Relaxed surfaces of BeIr10Zn9 (Cm)

Miller indices refer to the conventional cell with roughly a = 16.6 Å, b = 2.8 Å, c = 12.1 Å, beta = 101.4°. A slab's termination, or an adsorbate's site, needn't be the most stable one. Unless it was free, the lattice is the bulk crystal's, which may come from another functional.

A (20-3) slab (2 Be, 20 Ir and 18 Zn atoms), relaxed in RPBE with the first 10 atoms held:
40
Lattice="2.806 0 0 1.403 25.9159 0 0 0 21.8122" pbc="T T F"
Zn 2.806 3.101 10.61
Zn 1.403 8.227 10.64
Zn 2.806 13.45 10.72
Zn 1.403 18.567 10.716
Be 2.806 23.738 10.664
Zn 1.403 5.59 11.092
Zn 2.806 0.439 11.167
Zn 2.806 10.785 11.163
Zn 1.403 15.936 11.199
Zn 2.806 21.09 11.174
Zn 1.403 7.984 7.332
Zn 2.806 2.673 7.379
Zn 2.806 13.148 7.379
Zn 1.403 18.348 7.406
Zn 2.806 23.414 7.425
Ir 1.403 4.361 8.74
Ir 2.806 9.573 8.807
Ir 1.403 14.748 8.849
Ir 2.806 19.964 8.848
Ir 2.806 6.547 8.932
Ir 1.403 1.277 9.005
Ir 1.403 11.759 9.023
Ir 2.806 16.933 9.017
Ir 1.403 24.966 9.005
Ir 1.403 22.18 9.203
Ir 1.403 22.87 12.531
Ir 1.403 2.123 12.822
Ir 2.806 7.279 12.789
Ir 1.403 12.465 12.883
Ir 2.806 17.644 12.916
Ir 2.806 25.003 12.929
Ir 2.806 4.302 12.965
Ir 1.403 9.462 13.006
Ir 2.806 14.675 13.058
Ir 1.403 19.843 13.061
Be 1.403 16.218 13.994
Zn 2.806 21.626 14.332
Zn 2.806 0.682 14.404
Zn 1.403 5.897 14.439
Zn 2.806 11.047 14.496

A (20-3) slab with Cl added as an adsorbate (4 Be, 1 Cl, 40 Ir and 36 Zn atoms), relaxed in RPBE with the first 50 atoms held:
81
Lattice="5.6119 0 0 1.403 25.9159 0 0 0 21.8122" pbc="T T F"
Zn 2.806 2.673 6.129
Zn 5.612 2.673 6.129
Zn 1.403 7.984 6.082
Zn 4.209 7.984 6.082
Zn 2.806 13.148 6.129
Zn 5.612 13.148 6.129
Zn 1.403 18.348 6.156
Zn 4.209 18.348 6.156
Zn 2.806 23.414 6.175
Zn 5.612 23.414 6.175
Ir 1.403 4.361 7.49
Ir 4.209 4.361 7.49
Ir 2.806 9.573 7.557
Ir 5.612 9.573 7.557
Ir 1.403 14.748 7.599
Ir 4.209 14.748 7.599
Ir 2.806 19.964 7.598
Ir 5.612 19.964 7.598
Ir 2.806 6.547 7.682
Ir 5.612 6.547 7.682
Ir 1.403 1.277 7.755
Ir 4.209 1.277 7.755
Ir 1.403 11.759 7.773
Ir 4.209 11.759 7.773
Ir 2.806 16.933 7.767
Ir 5.612 16.933 7.767
Ir 1.403 24.966 7.755
Ir 4.209 24.966 7.755
Ir 1.403 22.18 7.953
Ir 4.209 22.18 7.953
Zn 2.806 3.101 9.36
Zn 5.612 3.101 9.36
Zn 1.403 8.227 9.39
Zn 4.209 8.227 9.39
Be 2.806 23.738 9.414
Be 5.612 23.738 9.414
Zn 2.806 13.45 9.47
Zn 5.612 13.45 9.47
Zn 1.403 18.567 9.466
Zn 4.209 18.567 9.466
Zn 1.403 5.59 9.842
Zn 4.209 5.59 9.842
Zn 2.806 0.439 9.917
Zn 5.612 0.439 9.917
Zn 2.806 10.785 9.913
Zn 5.612 10.785 9.913
Zn 1.403 15.936 9.949
Zn 4.209 15.936 9.949
Zn 2.806 21.09 9.924
Zn 5.612 21.09 9.924
Ir 1.403 22.89 11.267
Ir 4.209 22.889 11.269
Ir 5.613 7.242 11.508
Ir 1.405 2.158 11.564
Ir 4.209 2.158 11.563
Ir 2.807 7.237 11.595
Ir 1.403 12.452 11.631
Ir 4.21 12.452 11.631
Ir 5.615 4.342 11.675
Ir 2.808 17.639 11.662
Ir 5.614 17.638 11.662
Ir 2.806 25.018 11.688
Ir 5.613 25.018 11.689
Ir 2.808 4.339 11.762
Ir 1.404 9.422 11.755
Ir 4.209 9.421 11.755
Ir 2.808 14.662 11.805
Ir 5.614 14.662 11.805
Ir 1.405 19.836 11.809
Ir 4.212 19.836 11.809
Be 1.406 16.21 12.737
Be 4.211 16.21 12.737
Zn 2.807 0.713 13.147
Zn 5.613 0.715 13.145
Zn 2.807 21.629 13.061
Zn 5.614 21.63 13.061
Zn 2.807 11.027 13.232
Zn 5.612 11.021 13.229
Zn 1.388 5.905 13.321
Zn 4.227 5.904 13.321
Cl 5.613 5.999 15.257

A (20-3) slab with Cl added as an adsorbate (4 Be, 1 Cl, 40 Ir and 36 Zn atoms), relaxed in RPBE with the first 50 atoms held:
81
Lattice="5.6119 0 0 1.403 25.9159 0 0 0 21.8122" pbc="T T F"
Zn 2.806 2.673 6.129
Zn 5.612 2.673 6.129
Zn 1.403 7.984 6.082
Zn 4.209 7.984 6.082
Zn 2.806 13.148 6.129
Zn 5.612 13.148 6.129
Zn 1.403 18.348 6.156
Zn 4.209 18.348 6.156
Zn 2.806 23.414 6.175
Zn 5.612 23.414 6.175
Ir 1.403 4.361 7.49
Ir 4.209 4.361 7.49
Ir 2.806 9.573 7.557
Ir 5.612 9.573 7.557
Ir 1.403 14.748 7.599
Ir 4.209 14.748 7.599
Ir 2.806 19.964 7.598
Ir 5.612 19.964 7.598
Ir 2.806 6.547 7.682
Ir 5.612 6.547 7.682
Ir 1.403 1.277 7.755
Ir 4.209 1.277 7.755
Ir 1.403 11.759 7.773
Ir 4.209 11.759 7.773
Ir 2.806 16.933 7.767
Ir 5.612 16.933 7.767
Ir 1.403 24.966 7.755
Ir 4.209 24.966 7.755
Ir 1.403 22.18 7.953
Ir 4.209 22.18 7.953
Zn 2.806 3.101 9.36
Zn 5.612 3.101 9.36
Zn 1.403 8.227 9.39
Zn 4.209 8.227 9.39
Be 2.806 23.738 9.414
Be 5.612 23.738 9.414
Zn 2.806 13.45 9.47
Zn 5.612 13.45 9.47
Zn 1.403 18.567 9.466
Zn 4.209 18.567 9.466
Zn 1.403 5.59 9.842
Zn 4.209 5.59 9.842
Zn 2.806 0.439 9.917
Zn 5.612 0.439 9.917
Zn 2.806 10.785 9.913
Zn 5.612 10.785 9.913
Zn 1.403 15.936 9.949
Zn 4.209 15.936 9.949
Zn 2.806 21.09 9.924
Zn 5.612 21.09 9.924
Ir 1.405 22.866 11.279
Ir 4.208 22.866 11.279
Ir 2.807 7.281 11.536
Ir 5.613 7.28 11.537
Ir 1.405 2.123 11.573
Ir 4.21 2.123 11.572
Ir 1.392 12.499 11.629
Ir 4.222 12.498 11.629
Ir 2.807 17.6 11.595
Ir 2.809 4.303 11.716
Ir 5.615 4.302 11.717
Ir 2.81 14.69 11.745
Ir 5.613 17.547 11.75
Ir 2.807 24.998 11.675
Ir 5.613 24.997 11.678
Ir 1.404 9.464 11.755
Ir 4.209 9.465 11.755
Ir 1.389 19.771 11.804
Ir 4.226 19.771 11.804
Ir 5.615 14.729 11.865
Be 1.578 16.235 13.041
Be 4.038 16.236 13.042
Zn 2.807 21.556 13.033
Zn 5.613 21.593 13.044
Zn 2.807 0.678 13.152
Zn 5.613 0.678 13.152
Zn 1.405 5.902 13.193
Zn 4.21 5.901 13.193
Zn 2.807 11.075 13.215
Zn 5.613 11.06 13.232
Cl 2.808 16.265 14.756

A (20-3) slab with OH added as an adsorbate (4 Be, 1 H, 40 Ir, 1 O and 36 Zn atoms), relaxed in RPBE with the first 50 atoms held:
82
Lattice="5.6119 0 0 1.403 25.9159 0 0 0 21.8122" pbc="T T F"
Zn 2.806 2.673 6.129
Zn 5.612 2.673 6.129
Zn 1.403 7.984 6.082
Zn 4.209 7.984 6.082
Zn 2.806 13.148 6.129
Zn 5.612 13.148 6.129
Zn 1.403 18.348 6.156
Zn 4.209 18.348 6.156
Zn 2.806 23.414 6.175
Zn 5.612 23.414 6.175
Ir 1.403 4.361 7.49
Ir 4.209 4.361 7.49
Ir 2.806 9.573 7.557
Ir 5.612 9.573 7.557
Ir 1.403 14.748 7.599
Ir 4.209 14.748 7.599
Ir 2.806 19.964 7.598
Ir 5.612 19.964 7.598
Ir 2.806 6.547 7.682
Ir 5.612 6.547 7.682
Ir 1.403 1.277 7.755
Ir 4.209 1.277 7.755
Ir 1.403 11.759 7.773
Ir 4.209 11.759 7.773
Ir 2.806 16.933 7.767
Ir 5.612 16.933 7.767
Ir 1.403 24.966 7.755
Ir 4.209 24.966 7.755
Ir 1.403 22.18 7.953
Ir 4.209 22.18 7.953
Zn 2.806 3.101 9.36
Zn 5.612 3.101 9.36
Zn 1.403 8.227 9.39
Zn 4.209 8.227 9.39
Be 2.806 23.738 9.414
Be 5.612 23.738 9.414
Zn 2.806 13.45 9.47
Zn 5.612 13.45 9.47
Zn 1.403 18.567 9.466
Zn 4.209 18.567 9.466
Zn 1.403 5.59 9.842
Zn 4.209 5.59 9.842
Zn 2.806 0.439 9.917
Zn 5.612 0.439 9.917
Zn 2.806 10.785 9.913
Zn 5.612 10.785 9.913
Zn 1.403 15.936 9.949
Zn 4.209 15.936 9.949
Zn 2.806 21.09 9.924
Zn 5.612 21.09 9.924
Ir 1.402 22.865 11.28
Ir 4.211 22.864 11.28
Ir 2.807 7.277 11.536
Ir 5.613 7.279 11.536
Ir 1.405 2.123 11.571
Ir 4.211 2.123 11.572
Ir 1.421 12.501 11.642
Ir 4.195 12.502 11.641
Ir 5.613 17.6 11.573
Ir 2.809 4.302 11.717
Ir 5.614 4.302 11.716
Ir 5.616 14.684 11.72
Ir 2.807 24.996 11.678
Ir 5.613 24.997 11.673
Ir 1.404 9.463 11.751
Ir 4.21 9.463 11.752
Ir 2.806 17.529 11.781
Ir 1.424 19.761 11.807
Ir 4.19 19.761 11.806
Ir 2.809 14.739 11.897
Zn 5.613 21.547 13.028
Zn 2.807 21.592 13.042
Be 4.475 16.25 13.096
Be 1.141 16.251 13.097
Zn 2.808 0.677 13.151
Zn 5.613 0.677 13.15
Zn 1.404 5.901 13.193
Zn 4.211 5.902 13.193
Zn 2.808 11.047 13.237
Zn 5.613 11.067 13.214
O 5.614 16.249 14.312
H 5.614 15.485 14.912

A (20-3) slab with OH added as an adsorbate (4 Be, 1 H, 40 Ir, 1 O and 36 Zn atoms), relaxed in RPBE with the first 50 atoms held:
82
Lattice="5.6119 0 0 1.403 25.9159 0 0 0 21.8122" pbc="T T F"
Zn 2.806 2.673 6.129
Zn 5.612 2.673 6.129
Zn 1.403 7.984 6.082
Zn 4.209 7.984 6.082
Zn 2.806 13.148 6.129
Zn 5.612 13.148 6.129
Zn 1.403 18.348 6.156
Zn 4.209 18.348 6.156
Zn 2.806 23.414 6.175
Zn 5.612 23.414 6.175
Ir 1.403 4.361 7.49
Ir 4.209 4.361 7.49
Ir 2.806 9.573 7.557
Ir 5.612 9.573 7.557
Ir 1.403 14.748 7.599
Ir 4.209 14.748 7.599
Ir 2.806 19.964 7.598
Ir 5.612 19.964 7.598
Ir 2.806 6.547 7.682
Ir 5.612 6.547 7.682
Ir 1.403 1.277 7.755
Ir 4.209 1.277 7.755
Ir 1.403 11.759 7.773
Ir 4.209 11.759 7.773
Ir 2.806 16.933 7.767
Ir 5.612 16.933 7.767
Ir 1.403 24.966 7.755
Ir 4.209 24.966 7.755
Ir 1.403 22.18 7.953
Ir 4.209 22.18 7.953
Zn 2.806 3.101 9.36
Zn 5.612 3.101 9.36
Zn 1.403 8.227 9.39
Zn 4.209 8.227 9.39
Be 2.806 23.738 9.414
Be 5.612 23.738 9.414
Zn 2.806 13.45 9.47
Zn 5.612 13.45 9.47
Zn 1.403 18.567 9.466
Zn 4.209 18.567 9.466
Zn 1.403 5.59 9.842
Zn 4.209 5.59 9.842
Zn 2.806 0.439 9.917
Zn 5.612 0.439 9.917
Zn 2.806 10.785 9.913
Zn 5.612 10.785 9.913
Zn 1.403 15.936 9.949
Zn 4.209 15.936 9.949
Zn 2.806 21.09 9.924
Zn 5.612 21.09 9.924
Ir 1.403 22.872 11.275
Ir 4.209 22.875 11.27
Ir 2.807 7.279 11.535
Ir 5.613 7.279 11.535
Ir 1.404 2.125 11.571
Ir 4.21 2.125 11.572
Ir 1.404 12.478 11.633
Ir 4.21 12.505 11.625
Ir 2.809 4.304 11.717
Ir 5.615 4.304 11.717
Ir 2.79 17.59 11.659
Ir 5.63 17.592 11.656
Ir 2.806 25.003 11.681
Ir 5.614 25.003 11.681
Ir 1.404 9.463 11.758
Ir 4.21 9.462 11.759
Ir 2.793 14.699 11.798
Ir 5.63 14.699 11.797
Ir 1.405 19.794 11.817
Ir 4.209 19.778 11.798
Be 4.213 16.21 12.787
Zn 2.814 21.594 13.039
Zn 5.606 21.592 13.039
Zn 2.807 0.683 13.154
Zn 5.613 0.684 13.155
Zn 1.405 5.902 13.194
Zn 4.21 5.903 13.194
Zn 2.812 11.065 13.227
Zn 5.608 11.064 13.228
Be 1.401 16.247 13.21
O 1.39 16.262 14.698
H 1.397 17.102 15.173

A (20-3) slab (4 Be, 40 Ir and 36 Zn atoms), relaxed in RPBE with the first 50 atoms held:
80
Lattice="5.6119 0 0 1.403 25.9159 0 0 0 21.8122" pbc="T T F"
Zn 2.806 2.673 6.129
Zn 5.612 2.673 6.129
Zn 1.403 7.984 6.082
Zn 4.209 7.984 6.082
Zn 2.806 13.148 6.129
Zn 5.612 13.148 6.129
Zn 1.403 18.348 6.156
Zn 4.209 18.348 6.156
Zn 2.806 23.414 6.175
Zn 5.612 23.414 6.175
Ir 1.403 4.361 7.49
Ir 4.209 4.361 7.49
Ir 2.806 9.573 7.557
Ir 5.612 9.573 7.557
Ir 1.403 14.748 7.599
Ir 4.209 14.748 7.599
Ir 2.806 19.964 7.598
Ir 5.612 19.964 7.598
Ir 2.806 6.547 7.682
Ir 5.612 6.547 7.682
Ir 1.403 1.277 7.755
Ir 4.209 1.277 7.755
Ir 1.403 11.759 7.773
Ir 4.209 11.759 7.773
Ir 2.806 16.933 7.767
Ir 5.612 16.933 7.767
Ir 1.403 24.966 7.755
Ir 4.209 24.966 7.755
Ir 1.403 22.18 7.953
Ir 4.209 22.18 7.953
Zn 2.806 3.101 9.36
Zn 5.612 3.101 9.36
Zn 1.403 8.227 9.39
Zn 4.209 8.227 9.39
Be 2.806 23.738 9.414
Be 5.612 23.738 9.414
Zn 2.806 13.45 9.47
Zn 5.612 13.45 9.47
Zn 1.403 18.567 9.466
Zn 4.209 18.567 9.466
Zn 1.403 5.59 9.842
Zn 4.209 5.59 9.842
Zn 2.806 0.439 9.917
Zn 5.612 0.439 9.917
Zn 2.806 10.785 9.913
Zn 5.612 10.785 9.913
Zn 1.403 15.936 9.949
Zn 4.209 15.936 9.949
Zn 2.806 21.09 9.924
Zn 5.612 21.09 9.924
Ir 1.404 22.876 11.272
Ir 4.209 22.876 11.272
Ir 2.807 7.272 11.536
Ir 5.613 7.272 11.537
Ir 1.405 2.122 11.572
Ir 4.211 2.122 11.572
Ir 1.403 12.459 11.628
Ir 4.21 12.459 11.628
Ir 2.808 4.301 11.716
Ir 5.614 4.301 11.716
Ir 2.809 17.639 11.661
Ir 5.614 17.64 11.662
Ir 2.807 25.005 11.683
Ir 5.612 25.005 11.682
Ir 1.404 9.455 11.757
Ir 4.209 9.455 11.757
Ir 2.807 14.668 11.806
Ir 5.613 14.668 11.808
Ir 1.404 19.835 11.809
Ir 4.212 19.835 11.808
Be 1.406 16.214 12.735
Be 4.21 16.213 12.736
Zn 2.807 21.618 13.066
Zn 5.613 21.627 13.069
Zn 2.808 0.683 13.159
Zn 5.613 0.683 13.159
Zn 1.405 5.897 13.196
Zn 4.21 5.897 13.196
Zn 2.806 11.048 13.242
Zn 5.613 11.044 13.246
